Relaxed structures: P-4m2 AlInAs2(100) [zincblende (110)] on Pn-3m Cu2O(110)

1 cell of AlInAs2(100) on 1 of Cu2O(110), with [010] along [001]; the film is strained by +2.4% and +1.7% in the plane and −1.2% along its normal. The learned potential PET-MAD placed the film on the substrate, for up to three pairs of terminations. DFT then relaxed up to 6 Å on each side of the interface, with the rest of the substrate held and the rest of the film rigid, and the same atoms of each slab alone.

The strained slab of P-4m2 AlInAs2(100) [zincblende (110)] alone (6 Al, 12 As and 6 In atoms), relaxed in r2SCAN+rVV10:
24
Lattice="4.2398 0 0 0 5.996 0 0 0 36" pbc="T T F"
As 2.626 4.611 6.523
Al 0.506 3.547 7.268
In 2.627 0.119 8.717
As 0.506 1.71 8.878
Al 0.505 3.149 10.911
As 2.625 4.513 10.853
In 2.622 0.143 12.934
As 0.504 1.742 12.936
Al 0.504 3.139 14.981
As 2.625 4.478 14.979
In 2.622 0.143 17.024
As 0.504 1.742 17.026
Al 0.504 3.139 19.071
As 2.625 4.478 19.069
In 2.622 0.143 21.114
As 0.504 1.742 21.115
Al 0.504 3.139 23.16
As 2.625 4.478 23.159
In 2.628 0.158 25.178
As 0.509 1.768 25.216
Al 0.512 3.143 27.31
As 2.631 4.48 27.259
In 2.628 0.579 28.805
As 0.51 1.934 29.45

The interface (6 Al, 12 As, 32 Cu, 6 In and 16 O atoms), relaxed in r2SCAN+rVV10:
72
Lattice="4.2398 0 0 0 5.996 0 0 0 60.48" pbc="T T F"
Cu 1.817 3.002 6.905
O 2.245 0.005 7.587
O 0.049 3.002 7.558
Cu 3.363 1.411 7.716
Cu 3.365 4.595 7.72
Cu 1.143 0.005 9.034
Cu 0.923 2.997 9.221
O 0.05 0.005 10.534
Cu 3.24 1.518 10.577
O 2.153 3.004 10.601
Cu 3.244 4.486 10.572
Cu 1.06 0 12.056
Cu 1.06 2.998 12.056
O 2.12 0 13.555
Cu 3.18 1.499 13.555
O 0 2.998 13.555
Cu 3.18 4.497 13.555
Cu 1.06 0 15.054
Cu 1.06 2.998 15.054
O 0 0 16.553
Cu 3.18 1.499 16.553
O 2.12 2.998 16.553
Cu 3.18 4.497 16.553
Cu 1.06 0 18.052
Cu 1.06 2.998 18.052
O 2.12 0 19.551
Cu 3.18 1.499 19.551
O 0 2.998 19.551
Cu 3.18 4.497 19.551
Cu 1.06 0 21.05
Cu 1.06 2.998 21.05
O 0 0 22.549
Cu 3.18 1.499 22.549
O 2.12 2.998 22.549
Cu 3.18 4.497 22.549
Cu 1.06 0 24.048
Cu 1.06 2.998 24.048
Cu 3.234 1.499 25.498
Cu 3.22 4.481 25.546
O 2.184 5.992 25.486
O 0.051 2.995 25.579
Cu 0.984 0.029 26.87
Cu 0.86 2.971 27.235
O 4.025 0.038 28.242
Cu 2.937 4.427 28.309
Cu 2.911 1.517 28.446
O 1.777 2.939 28.826
Cu 1.218 5.908 29.505
In 0.741 3.425 30.785
As 2.785 5.054 31.002
As 0.618 1.765 32.843
Al 2.741 0.428 32.99
In 0.649 3.454 34.907
As 2.766 5.038 35.013
Al 2.764 0.484 37.004
As 0.645 1.823 37.002
In 0.643 3.484 39.047
As 2.764 5.083 39.048
Al 2.764 0.484 41.093
As 0.645 1.823 41.091
In 0.643 3.484 43.136
As 2.764 5.083 43.138
Al 2.764 0.484 45.183
As 0.645 1.823 45.181
In 0.643 3.484 47.226
As 2.764 5.083 47.228
Al 2.765 0.499 49.249
As 0.646 1.851 49.297
As 2.772 5.054 51.27
In 0.654 3.461 51.428
Al 2.765 0.873 52.89
As 0.648 1.942 53.612

The strained slab of P-4m2 AlInAs2(100) [zincblende (110)] alone (6 Al, 12 As and 6 In atoms), relaxed in r2SCAN+rVV10:
24
Lattice="4.2398 0 0 0 5.996 0 0 0 36" pbc="T T F"
As 2.783 5.296 6.549
In 0.661 3.941 7.194
Al 2.783 0.509 8.69
As 0.663 1.848 8.739
In 0.661 3.518 10.822
As 2.782 5.128 10.787
Al 2.777 0.503 12.842
As 0.658 1.842 12.84
In 0.656 3.503 14.885
As 2.777 5.102 14.886
Al 2.777 0.503 16.932
As 0.658 1.842 16.93
In 0.656 3.503 18.974
As 2.777 5.102 18.976
Al 2.777 0.503 21.021
As 0.658 1.842 21.02
In 0.656 3.503 23.064
As 2.777 5.102 23.066
Al 2.779 0.518 25.087
As 0.659 1.87 25.136
As 2.785 5.073 27.109
In 0.667 3.48 27.266
Al 2.778 0.892 28.728
As 0.661 1.961 29.45
